Relaxed crystal structures

Ag2Zn3F8 (C2/m), relaxed in r2SCAN:
{"group": "C2/m", "cell": {"a": 10.942, "b": 6.244, "c": 5.277, "beta": 92.03}, "sites": [["Ag", "4i", 0.2786, 0, 0.9839], ["Zn", "2a", 0, 0, 0], ["Zn", "4h", 0, 0.2585, 0.5], ["F", "4i", 0.0974, 0, 0.6749], ["F", "4i", 0.3969, 0, 0.3633], ["F", "8j", 0.0988, 0.223, 0.1886]]}
